Relaxed structures: Pnma Cr3C(010) on P4/mmm TaRu(101)

3 cells of Cr3C(010) on 5 of TaRu(101), with [001] along [10-1]; the film is strained by +1.7% and −2.3% in the plane and +0.1% along its normal. The learned potential PET-MAD placed the film on the substrate, for up to three pairs of terminations. DFT then relaxed up to 6 Å on each side of the interface, with the rest of the substrate held and the rest of the film rigid, and the same atoms of each slab alone.

The interface (24 C, 72 Cr, 30 Ru and 30 Ta atoms), relaxed in r2SCAN+rVV10:
156
Lattice="0 4.5458 0 -15.2092 0 0 0 0 38.4" pbc="T T F"
Ta -12.167 3.039 6.723
Ta -9.125 3.039 6.723
Ta -6.083 3.039 6.723
Ta -3.041 3.039 6.723
Ta 0.001 3.039 6.723
Ru -13.685 0.77 6.934
Ru -10.644 0.77 6.934
Ru -7.602 0.77 6.934
Ru -4.56 0.77 6.934
Ru -1.518 0.77 6.934
Ta -12.167 0.764 8.973
Ta -9.125 0.764 8.973
Ta -6.084 0.764 8.973
Ta -3.042 0.764 8.973
Ta 0 0.764 8.973
Ru -13.69 3.041 8.987
Ru -10.648 3.041 8.987
Ru -7.606 3.041 8.987
Ru -4.564 3.041 8.987
Ru -1.523 3.041 8.987
Ru -13.688 0.712 11.253
Ru -10.646 0.712 11.253
Ru -7.605 0.712 11.253
Ru -4.563 0.712 11.253
Ru -1.521 0.712 11.253
Ta -12.167 2.985 11.253
Ta -9.126 2.985 11.253
Ta -6.084 2.985 11.253
Ta -3.042 2.985 11.253
Ta 0 2.985 11.253
Ru -13.696 2.999 13.357
Ru -10.659 2.981 13.351
Ru -7.619 2.973 13.359
Ru -1.5 2.99 13.37
Ru -4.558 2.901 13.461
Ta -12.172 0.641 13.601
Ta -9.15 0.649 13.594
Ta -6.141 0.623 13.561
Ta -2.97 0.628 13.577
Ta -15.186 0.667 13.643
Ru -4.57 0.409 15.729
Ta -12.197 2.52 15.655
Ta -9.163 2.516 15.691
Ta -6.162 2.636 15.705
Ta -2.965 2.636 15.729
Ta -15.184 2.525 15.769
Ru -13.704 0.187 15.92
Ru -10.652 0.176 15.852
Ru -7.64 0.218 15.881
Ru -1.5 0.226 15.932
Ru -4.601 2.73 17.748
Ru -10.656 2.405 17.849
Ru -7.662 2.453 17.907
Ru -13.613 2.433 17.956
Ru -1.524 2.468 17.972
Ta -12.133 0.226 18.064
Ta -6.093 0.383 18.137
Ta -3.121 0.393 18.147
Ta -9.098 0.14 18.217
Ta -0.028 0.171 18.321
Cr -4.545 2.087 19.971
Cr -9.443 2.399 19.969
Cr -11.795 3.213 20.026
Cr -14.787 2.333 20.052
Cr -7.118 3.544 20.087
Cr -1.964 3.558 20.111
Cr -7.466 1.126 20.546
Cr -12.789 1.05 20.627
Cr -4.953 0.036 20.678
Cr -10.136 0.3 20.677
Cr -2.382 1.13 20.653
Cr -15.204 0.176 20.926
C -9.073 1.493 21.94
C -11.712 4.375 21.914
C -4.032 1.421 21.97
Cr -10.869 2.516 21.987
Cr -5.799 2.462 21.976
Cr -13.434 3.342 21.965
Cr -3.303 3.286 21.989
Cr -8.34 3.367 22.003
C -6.553 4.38 21.994
C -14.217 1.533 22.055
Cr -0.756 2.536 22.054
C -1.586 4.339 22.103
Cr -5.028 0.204 23.227
Cr -10.123 0.255 23.17
Cr -12.645 1.069 23.209
Cr -7.568 1.074 23.208
Cr -2.528 1.075 23.244
Cr -15.187 0.248 23.289
Cr -14.439 2.516 24.036
Cr -9.395 2.504 24.013
Cr -4.329 2.496 24.034
Cr -6.839 3.34 24.009
Cr -1.783 3.341 24.045
Cr -11.918 3.358 24.015
Cr -13.683 0.231 25.274
Cr -8.613 0.231 25.274
Cr -3.544 0.231 25.274
Cr -11.178 1.062 25.272
Cr -6.109 1.062 25.272
Cr -1.039 1.062 25.272
C -12.91 2.118 25.274
C -7.84 2.118 25.274
C -2.77 2.118 25.274
C -10.349 3.784 25.276
C -5.279 3.784 25.276
C -0.209 3.784 25.276
Cr -14.468 2.5 26.544
Cr -9.398 2.5 26.544
Cr -4.328 2.5 26.544
Cr -11.9 3.362 26.542
Cr -6.83 3.362 26.542
Cr -1.761 3.362 26.542
Cr -15.194 0.273 27.288
Cr -10.124 0.273 27.288
Cr -5.055 0.273 27.288
Cr -12.62 1.134 27.292
Cr -7.551 1.134 27.292
Cr -2.481 1.134 27.292
C -14.201 1.546 28.543
C -9.131 1.546 28.543
C -4.061 1.546 28.543
C -11.673 4.378 28.55
C -6.603 4.378 28.55
C -1.534 4.378 28.55
Cr -10.853 2.565 28.597
Cr -5.784 2.565 28.597
Cr -0.714 2.565 28.597
Cr -13.397 3.372 28.58
Cr -8.327 3.372 28.58
Cr -3.257 3.372 28.58
Cr -15.183 0.284 29.779
Cr -10.113 0.284 29.779
Cr -5.043 0.284 29.779
Cr -12.645 1.109 29.775
Cr -7.575 1.109 29.775
Cr -2.506 1.109 29.775
Cr -14.477 2.527 30.683
Cr -9.407 2.527 30.683
Cr -4.338 2.527 30.683
Cr -11.947 3.409 30.686
Cr -6.877 3.409 30.686
Cr -1.807 3.409 30.686
Cr -13.624 0.227 31.688
Cr -8.554 0.227 31.688
Cr -3.484 0.227 31.688
Cr -11.086 1.162 31.689
Cr -6.017 1.162 31.689
Cr -0.947 1.162 31.689
C -12.859 2.012 31.651
C -7.789 2.012 31.651
C -2.72 2.012 31.651
C -10.324 3.923 31.651
C -5.255 3.923 31.651
C -0.185 3.923 31.651

The strained slab of Pnma Cr3C(010) alone (24 C and 72 Cr atoms), relaxed in r2SCAN+rVV10:
96
Lattice="0 4.5458 0 -15.2092 0 0 0 0 25.6" pbc="T T F"
Cr -14.805 2.341 6.955
Cr -9.736 2.339 6.954
Cr -4.667 2.34 6.955
Cr -12.274 3.668 6.956
Cr -7.207 3.667 6.956
Cr -2.137 3.667 6.956
Cr -10.178 0.182 7.61
Cr -5.108 0.183 7.611
Cr -0.038 0.183 7.61
Cr -12.711 1.281 7.61
Cr -7.641 1.282 7.609
Cr -2.571 1.281 7.609
Cr -10.976 2.581 8.833
Cr -5.906 2.581 8.833
Cr -0.836 2.581 8.833
Cr -13.511 3.426 8.837
Cr -8.441 3.426 8.837
Cr -3.372 3.426 8.837
C -14.31 1.556 8.893
C -9.24 1.556 8.893
C -4.17 1.556 8.893
C -11.776 4.452 8.893
C -6.707 4.453 8.893
C -1.637 4.453 8.893
Cr -10.219 0.304 10.108
Cr -5.149 0.304 10.108
Cr -0.079 0.304 10.108
Cr -12.755 1.158 10.111
Cr -7.686 1.158 10.11
Cr -2.616 1.158 10.111
Cr -14.575 2.575 10.912
Cr -9.505 2.575 10.912
Cr -4.436 2.575 10.912
Cr -12.029 3.426 10.912
Cr -6.96 3.426 10.912
Cr -1.89 3.426 10.912
Cr -13.796 0.302 12.158
Cr -8.726 0.302 12.158
Cr -3.657 0.302 12.158
Cr -11.291 1.134 12.156
Cr -6.222 1.134 12.156
Cr -1.152 1.134 12.156
C -13.023 2.189 12.158
C -7.953 2.189 12.158
C -2.883 2.189 12.158
C -10.462 3.855 12.16
C -5.392 3.855 12.16
C -0.322 3.855 12.16
Cr -14.581 2.571 13.428
Cr -9.511 2.571 13.428
Cr -4.441 2.571 13.428
Cr -12.013 3.434 13.425
Cr -6.943 3.434 13.425
Cr -1.874 3.434 13.425
Cr -10.237 0.345 14.172
Cr -5.168 0.345 14.172
Cr -0.098 0.345 14.172
Cr -12.733 1.205 14.175
Cr -7.663 1.205 14.175
Cr -2.594 1.205 14.175
C -14.314 1.618 15.427
C -9.244 1.618 15.427
C -4.175 1.618 15.427
C -11.786 4.45 15.434
C -6.716 4.45 15.434
C -1.647 4.45 15.434
Cr -10.966 2.637 15.481
Cr -5.897 2.637 15.481
Cr -0.827 2.637 15.481
Cr -13.51 3.443 15.464
Cr -8.44 3.443 15.464
Cr -3.37 3.443 15.464
Cr -10.226 0.355 16.662
Cr -5.156 0.355 16.662
Cr -0.087 0.355 16.662
Cr -12.758 1.181 16.659
Cr -7.688 1.181 16.659
Cr -2.619 1.181 16.659
Cr -14.59 2.598 17.566
Cr -9.52 2.598 17.566
Cr -4.451 2.598 17.566
Cr -12.06 3.48 17.57
Cr -6.99 3.48 17.57
Cr -1.92 3.48 17.57
C -12.972 2.083 18.535
C -7.902 2.083 18.535
C -2.833 2.083 18.535
C -10.437 3.995 18.535
C -5.368 3.995 18.535
C -0.298 3.995 18.535
Cr -13.737 0.299 18.572
Cr -8.667 0.299 18.572
Cr -3.597 0.299 18.572
Cr -11.2 1.234 18.573
Cr -6.13 1.234 18.573
Cr -1.06 1.234 18.573

The interface (24 C, 72 Cr, 30 Ru and 30 Ta atoms), relaxed in r2SCAN+rVV10:
156
Lattice="0 4.5458 0 -15.2092 0 0 0 0 38.4" pbc="T T F"
Ta -12.167 3.039 6.6
Ta -9.125 3.039 6.6
Ta -6.083 3.039 6.6
Ta -3.041 3.039 6.6
Ta 0.001 3.039 6.6
Ru -13.685 0.77 6.811
Ru -10.644 0.77 6.811
Ru -7.602 0.77 6.811
Ru -4.56 0.77 6.811
Ru -1.518 0.77 6.811
Ta -12.167 0.764 8.851
Ta -9.125 0.764 8.851
Ta -6.084 0.764 8.851
Ta -3.042 0.764 8.851
Ta 0 0.764 8.851
Ru -13.69 3.041 8.864
Ru -10.648 3.041 8.864
Ru -7.606 3.041 8.864
Ru -4.564 3.041 8.864
Ru -1.523 3.041 8.864
Ru -13.688 0.712 11.13
Ru -10.646 0.712 11.13
Ru -7.605 0.712 11.13
Ru -4.563 0.712 11.13
Ru -1.521 0.712 11.13
Ta -12.167 2.985 11.13
Ta -9.126 2.985 11.13
Ta -6.084 2.985 11.13
Ta -3.042 2.985 11.13
Ta 0 2.985 11.13
Ta -15.208 0.631 13.36
Ta -12.168 0.625 13.364
Ta -9.126 0.628 13.37
Ta -6.085 0.636 13.365
Ta -3.042 0.646 13.363
Ru -13.691 2.888 13.416
Ru -10.646 2.885 13.421
Ru -7.607 2.893 13.426
Ru -4.565 2.901 13.419
Ru -1.527 2.904 13.42
Ru -13.698 0.605 15.597
Ru -10.655 0.643 15.601
Ru -7.599 0.605 15.605
Ru -1.519 0.645 15.6
Ru -4.554 0.669 15.593
Ta -12.185 2.9 15.608
Ta -9.127 2.9 15.632
Ta -6.074 2.905 15.615
Ta -3.037 2.937 15.612
Ta -0.014 2.89 15.597
Ru -13.748 2.847 17.636
Ru -10.703 2.933 17.628
Ru -7.553 2.856 17.644
Ru -4.519 2.977 17.651
Ru -1.524 2.958 17.659
Ta -15.119 0.544 18.236
Ta -9.188 0.664 18.228
Ta -3.02 0.789 18.213
Ta -6.149 0.513 18.264
Ta -12.142 0.662 18.27
Cr -5.317 2.527 19.83
Cr -0.393 2.528 19.793
Cr -2.881 3.239 19.82
Cr -13.005 3.305 19.801
Cr -10.408 2.563 19.879
Cr -7.878 3.279 19.903
Cr -1.021 0.266 20.84
Cr -11.103 0.273 20.874
Cr -13.683 1.028 20.864
Cr -8.545 0.995 20.863
Cr -3.541 0.989 20.862
Cr -6.069 0.242 20.958
C -11.971 2.05 21.038
C -6.866 2.054 21.116
C -1.845 2.057 21.123
C -14.512 3.764 21.059
C -9.416 3.795 21.118
C -4.367 3.759 21.131
Cr -10.393 2.491 22.288
Cr -5.317 2.464 22.315
Cr -0.255 2.484 22.273
Cr -12.918 3.347 22.261
Cr -7.845 3.332 22.329
Cr -2.789 3.343 22.301
Cr -14.73 0.23 22.968
Cr -9.661 0.22 22.999
Cr -4.591 0.218 23.023
Cr -2.059 1.04 22.992
Cr -12.201 1.067 22.974
Cr -7.128 1.054 23.02
C -10.665 1.446 24.278
C -5.586 1.458 24.297
C -0.513 1.451 24.276
Cr -13.972 2.504 24.266
Cr -8.911 2.491 24.291
Cr -3.821 2.481 24.287
Cr -11.434 3.326 24.284
Cr -6.349 3.337 24.304
Cr -1.279 3.327 24.284
C -3.037 4.348 24.29
C -13.183 4.371 24.262
C -8.116 4.356 24.292
Cr -14.722 0.215 25.546
Cr -9.652 0.215 25.546
Cr -4.583 0.215 25.546
Cr -12.22 1.077 25.549
Cr -7.15 1.077 25.549
Cr -2.08 1.077 25.549
Cr -10.373 2.443 26.296
Cr -5.303 2.443 26.296
Cr -0.233 2.443 26.296
Cr -12.947 3.304 26.293
Cr -7.877 3.304 26.293
Cr -2.807 3.304 26.293
Cr -11.149 0.185 27.54
Cr -6.079 0.185 27.54
Cr -1.009 0.185 27.54
Cr -13.674 1.028 27.559
Cr -8.604 1.028 27.559
Cr -3.535 1.028 27.559
C -11.94 2.053 27.565
C -6.871 2.053 27.565
C -1.801 2.053 27.565
C -14.482 3.719 27.574
C -9.412 3.719 27.574
C -4.342 3.719 27.574
Cr -10.388 2.427 28.82
Cr -5.319 2.427 28.82
Cr -0.249 2.427 28.82
Cr -12.925 3.329 28.821
Cr -7.855 3.329 28.821
Cr -2.786 3.329 28.821
Cr -14.777 0.159 29.608
Cr -9.708 0.159 29.608
Cr -4.638 0.159 29.608
Cr -12.238 1.055 29.609
Cr -7.168 1.055 29.609
Cr -2.099 1.055 29.609
C -10.637 1.522 30.816
C -5.567 1.522 30.816
C -0.497 1.522 30.816
C -13.168 4.232 30.806
C -8.099 4.232 30.806
C -3.029 4.232 30.806
Cr -13.985 2.46 30.914
Cr -8.915 2.46 30.914
Cr -3.845 2.46 30.914
Cr -11.445 3.3 30.915
Cr -6.375 3.3 30.915
Cr -1.305 3.3 30.915
Cr -14.85 0.089 31.822
Cr -9.781 0.089 31.822
Cr -4.711 0.089 31.822
Cr -12.327 1.122 31.817
Cr -7.257 1.122 31.817
Cr -2.188 1.122 31.817

The strained slab of Pnma Cr3C(010) alone (24 C and 72 Cr atoms), relaxed in r2SCAN+rVV10:
96
Lattice="0 4.5458 0 -15.2092 0 0 0 0 25.6" pbc="T T F"
Cr -10.367 2.496 6.826
Cr -5.298 2.498 6.826
Cr -0.229 2.498 6.827
Cr -12.906 3.335 6.826
Cr -7.837 3.335 6.825
Cr -2.767 3.334 6.826
Cr -11.18 0.207 7.784
Cr -6.111 0.207 7.785
Cr -1.04 0.208 7.785
Cr -13.713 1.076 7.786
Cr -8.644 1.076 7.785
Cr -3.574 1.076 7.785
C -11.974 1.998 7.909
C -6.905 1.998 7.908
C -1.835 1.997 7.909
C -14.51 3.833 7.912
C -9.441 3.833 7.913
C -4.371 3.833 7.912
Cr -10.393 2.481 9.129
Cr -5.323 2.482 9.128
Cr -0.254 2.482 9.129
Cr -12.923 3.35 9.127
Cr -7.854 3.35 9.127
Cr -2.784 3.35 9.127
Cr -14.747 0.198 9.886
Cr -9.677 0.198 9.886
Cr -4.608 0.198 9.885
Cr -12.21 1.085 9.887
Cr -7.14 1.085 9.887
Cr -2.071 1.085 9.887
C -10.666 1.456 11.161
C -5.596 1.456 11.161
C -0.527 1.456 11.161
Cr -13.992 2.497 11.157
Cr -8.923 2.497 11.157
Cr -3.853 2.497 11.157
Cr -11.448 3.33 11.171
Cr -6.378 3.33 11.171
Cr -1.309 3.331 11.171
C -13.192 4.362 11.152
C -8.123 4.362 11.152
C -3.053 4.362 11.152
Cr -14.733 0.218 12.426
Cr -9.664 0.218 12.426
Cr -4.594 0.218 12.426
Cr -12.231 1.08 12.429
Cr -7.161 1.08 12.429
Cr -2.092 1.08 12.429
Cr -10.384 2.446 13.176
Cr -5.314 2.446 13.176
Cr -0.244 2.446 13.176
Cr -12.958 3.306 13.173
Cr -7.888 3.306 13.173
Cr -2.818 3.306 13.173
Cr -11.16 0.188 14.42
Cr -6.09 0.188 14.42
Cr -1.02 0.188 14.42
Cr -13.685 1.03 14.439
Cr -8.616 1.03 14.439
Cr -3.546 1.03 14.439
C -11.952 2.055 14.445
C -6.882 2.055 14.445
C -1.812 2.055 14.445
C -14.493 3.721 14.454
C -9.423 3.721 14.454
C -4.354 3.721 14.454
Cr -10.399 2.43 15.7
Cr -5.33 2.43 15.7
Cr -0.26 2.43 15.7
Cr -12.936 3.331 15.701
Cr -7.867 3.331 15.701
Cr -2.797 3.331 15.701
Cr -14.789 0.162 16.488
Cr -9.719 0.162 16.488
Cr -4.649 0.162 16.488
Cr -12.249 1.057 16.489
Cr -7.18 1.057 16.489
Cr -2.11 1.057 16.489
C -10.648 1.524 17.696
C -5.578 1.524 17.696
C -0.508 1.524 17.696
C -13.18 4.234 17.686
C -8.11 4.234 17.686
C -3.04 4.234 17.686
Cr -13.996 2.463 17.794
Cr -8.926 2.463 17.794
Cr -3.857 2.463 17.794
Cr -11.456 3.303 17.796
Cr -6.386 3.303 17.796
Cr -1.317 3.303 17.796
Cr -14.861 0.092 18.702
Cr -9.792 0.092 18.702
Cr -4.722 0.092 18.702
Cr -12.338 1.125 18.697
Cr -7.269 1.125 18.697
Cr -2.199 1.125 18.697

The interface (24 C, 72 Cr, 30 Ru and 30 Ta atoms), relaxed in r2SCAN+rVV10:
156
Lattice="0 4.5458 0 -15.2092 0 0 0 0 38.4" pbc="T T F"
Ta -12.167 3.039 6.697
Ta -9.125 3.039 6.697
Ta -6.083 3.039 6.697
Ta -3.041 3.039 6.697
Ta 0.001 3.039 6.697
Ru -13.685 0.77 6.908
Ru -10.644 0.77 6.908
Ru -7.602 0.77 6.908
Ru -4.56 0.77 6.908
Ru -1.518 0.77 6.908
Ta -12.167 0.764 8.948
Ta -9.125 0.764 8.948
Ta -6.084 0.764 8.948
Ta -3.042 0.764 8.948
Ta 0 0.764 8.948
Ru -13.69 3.041 8.961
Ru -10.648 3.041 8.961
Ru -7.606 3.041 8.961
Ru -4.564 3.041 8.961
Ru -1.523 3.041 8.961
Ru -13.688 0.712 11.227
Ru -10.646 0.712 11.227
Ru -7.605 0.712 11.227
Ru -4.563 0.712 11.227
Ru -1.521 0.712 11.227
Ta -12.167 2.985 11.227
Ta -9.126 2.985 11.227
Ta -6.084 2.985 11.227
Ta -3.042 2.985 11.227
Ta 0 2.985 11.227
Ta -12.174 0.631 13.461
Ta -9.119 0.622 13.468
Ta -6.066 0.599 13.452
Ta -3.036 0.603 13.469
Ta -0.007 0.623 13.47
Ru -4.555 2.847 13.526
Ru -13.692 2.891 13.506
Ru -10.638 2.892 13.506
Ru -7.599 2.871 13.508
Ru -1.526 2.871 13.536
Ru -13.683 0.607 15.676
Ru -10.627 0.649 15.685
Ru -7.58 0.588 15.679
Ru -4.555 0.576 15.71
Ru -1.524 0.644 15.74
Ta -12.149 2.895 15.709
Ta -9.103 2.893 15.725
Ta -6.08 2.865 15.688
Ta -3.039 2.882 15.74
Ta -0.018 2.887 15.738
Ru -7.54 2.788 17.715
Ru -4.616 2.838 17.711
Ru -13.689 2.9 17.658
Ru -10.579 3 17.699
Ru -1.572 3.012 17.794
Ta -15.198 0.637 18.319
Ta -9.171 0.73 18.289
Ta -3.042 0.709 18.286
Ta -12.187 0.526 18.356
Ta -6.037 0.45 18.463
C -1.736 4.141 19.817
Cr -8.676 3.224 19.905
C -4.444 1.273 20.002
Cr -11.21 2.266 19.985
Cr -6.032 2.499 19.976
Cr -13.784 3.076 20.006
Cr -3.556 3.108 19.975
Cr -1.216 2.121 20.14
C -14.612 1.362 20.316
C -9.468 1.522 20.287
C -12.127 3.979 20.282
C -6.977 4.109 20.282
Cr -10.414 0.009 20.989
Cr -2.837 0.776 21.123
Cr -5.369 0.076 21.248
Cr -12.959 0.881 21.215
Cr -7.865 0.96 21.17
Cr -0.295 4.461 21.174
Cr -4.636 2.291 22.015
Cr -14.817 2.254 22.113
Cr -9.762 2.304 22.101
Cr -12.257 3.141 22.102
Cr -2.145 3.115 22.055
Cr -7.227 3.178 22.088
Cr -8.975 0.038 23.215
Cr -14.024 0.011 23.274
Cr -3.897 0.03 23.283
Cr -11.474 0.845 23.253
Cr -1.364 0.844 23.255
Cr -6.421 0.86 23.285
C -13.235 1.855 23.32
C -8.177 1.876 23.297
C -3.109 1.871 23.3
C -5.641 3.531 23.282
C -0.572 3.561 23.304
C -10.712 3.555 23.353
Cr -14.799 2.291 24.586
Cr -9.714 2.292 24.589
Cr -4.658 2.293 24.559
Cr -12.263 3.122 24.591
Cr -7.19 3.142 24.571
Cr -2.119 3.126 24.568
Cr -13.012 0.857 25.322
Cr -7.943 0.857 25.322
Cr -2.873 0.857 25.322
Cr -10.438 4.543 25.326
Cr -5.369 4.543 25.326
Cr -0.299 4.543 25.326
C -14.557 1.282 26.59
C -9.488 1.282 26.59
C -4.418 1.282 26.59
Cr -11.226 2.275 26.59
Cr -6.156 2.275 26.59
Cr -1.086 2.275 26.59
Cr -13.726 3.102 26.592
Cr -8.656 3.102 26.592
Cr -3.586 3.102 26.592
C -11.999 4.166 26.591
C -6.929 4.166 26.591
C -1.859 4.166 26.591
Cr -12.988 0.867 27.823
Cr -7.919 0.867 27.823
Cr -2.849 0.867 27.823
Cr -10.439 4.523 27.815
Cr -5.369 4.523 27.815
Cr -0.299 4.523 27.815
Cr -14.808 2.259 28.619
Cr -9.738 2.259 28.619
Cr -4.668 2.259 28.619
Cr -12.268 3.14 28.62
Cr -7.198 3.14 28.62
Cr -2.128 3.14 28.62
Cr -11.51 0.851 29.881
Cr -6.44 0.851 29.881
Cr -1.371 0.851 29.881
C -13.261 1.907 29.855
C -8.192 1.907 29.855
C -3.122 1.907 29.855
C -10.725 3.491 29.859
C -5.655 3.491 29.859
C -0.585 3.491 29.859
Cr -14.044 4.544 29.886
Cr -8.974 4.544 29.886
Cr -3.905 4.544 29.886
Cr -14.851 2.155 31.149
Cr -9.781 2.155 31.149
Cr -4.711 2.155 31.149
Cr -12.31 3.232 31.148
Cr -7.24 3.232 31.148
Cr -2.17 3.232 31.148
Cr -12.589 0.982 31.721
Cr -7.519 0.982 31.721
Cr -2.45 0.982 31.721
Cr -15.121 4.428 31.721
Cr -10.052 4.428 31.721
Cr -4.982 4.428 31.721

The strained slab of Pnma Cr3C(010) alone (24 C and 72 Cr atoms), relaxed in r2SCAN+rVV10:
96
Lattice="0 4.5458 0 -15.2092 0 0 0 0 25.6" pbc="T T F"
C -14.553 1.401 7.025
C -9.483 1.401 7.024
C -4.413 1.401 7.025
Cr -11.243 2.266 6.988
Cr -6.173 2.266 6.988
Cr -1.104 2.266 6.988
Cr -13.78 3.18 6.99
Cr -8.711 3.18 6.99
Cr -3.641 3.18 6.99
C -12.019 4.042 7.025
C -6.949 4.042 7.026
C -1.88 4.043 7.026
Cr -10.439 0.044 8.017
Cr -5.369 0.044 8.018
Cr -0.299 0.044 8.018
Cr -12.972 0.856 8.019
Cr -7.902 0.856 8.019
Cr -2.833 0.856 8.019
Cr -14.781 2.333 8.916
Cr -9.711 2.333 8.916
Cr -4.641 2.333 8.917
Cr -12.244 3.106 8.916
Cr -7.174 3.106 8.916
Cr -2.104 3.106 8.916
Cr -14.007 0.038 10.108
Cr -8.938 0.038 10.108
Cr -3.868 0.038 10.108
Cr -11.469 0.853 10.116
Cr -6.399 0.853 10.116
Cr -1.329 0.853 10.116
C -13.223 1.873 10.174
C -8.153 1.873 10.173
C -3.083 1.873 10.173
C -10.691 3.564 10.177
C -5.622 3.564 10.177
C -0.552 3.564 10.177
Cr -14.774 2.307 11.429
Cr -9.704 2.307 11.429
Cr -4.634 2.307 11.429
Cr -12.241 3.131 11.433
Cr -7.171 3.131 11.433
Cr -2.101 3.131 11.433
Cr -10.425 0.005 12.176
Cr -5.355 0.005 12.176
Cr -0.285 0.005 12.176
Cr -12.998 0.866 12.172
Cr -7.929 0.866 12.172
Cr -2.859 0.866 12.172
C -14.543 1.291 13.44
C -9.474 1.291 13.44
C -4.404 1.291 13.44
Cr -11.212 2.283 13.44
Cr -6.142 2.283 13.44
Cr -1.073 2.283 13.44
Cr -13.712 3.11 13.442
Cr -8.642 3.11 13.442
Cr -3.572 3.11 13.442
C -11.985 4.174 13.441
C -6.915 4.174 13.441
C -1.845 4.174 13.441
Cr -12.974 0.875 14.673
Cr -7.905 0.875 14.673
Cr -2.835 0.875 14.673
Cr -10.425 4.532 14.665
Cr -5.355 4.532 14.665
Cr -0.285 4.532 14.665
Cr -14.794 2.267 15.469
Cr -9.724 2.267 15.469
Cr -4.654 2.267 15.469
Cr -12.254 3.149 15.47
Cr -7.184 3.149 15.47
Cr -2.114 3.149 15.47
Cr -14.03 0.006 16.736
Cr -8.96 0.006 16.736
Cr -3.891 0.006 16.736
Cr -11.496 0.859 16.731
Cr -6.427 0.859 16.731
Cr -1.357 0.859 16.731
C -13.248 1.915 16.705
C -8.178 1.915 16.705
C -3.108 1.915 16.705
C -10.711 3.5 16.709
C -5.641 3.5 16.709
C -0.571 3.5 16.709
Cr -14.837 2.164 17.999
Cr -9.767 2.164 17.999
Cr -4.697 2.164 17.999
Cr -12.296 3.24 17.998
Cr -7.226 3.24 17.998
Cr -2.156 3.24 17.998
Cr -12.575 0.99 18.571
Cr -7.505 0.99 18.571
Cr -2.436 0.99 18.571
Cr -15.107 4.436 18.572
Cr -10.038 4.436 18.572
Cr -4.968 4.436 18.572
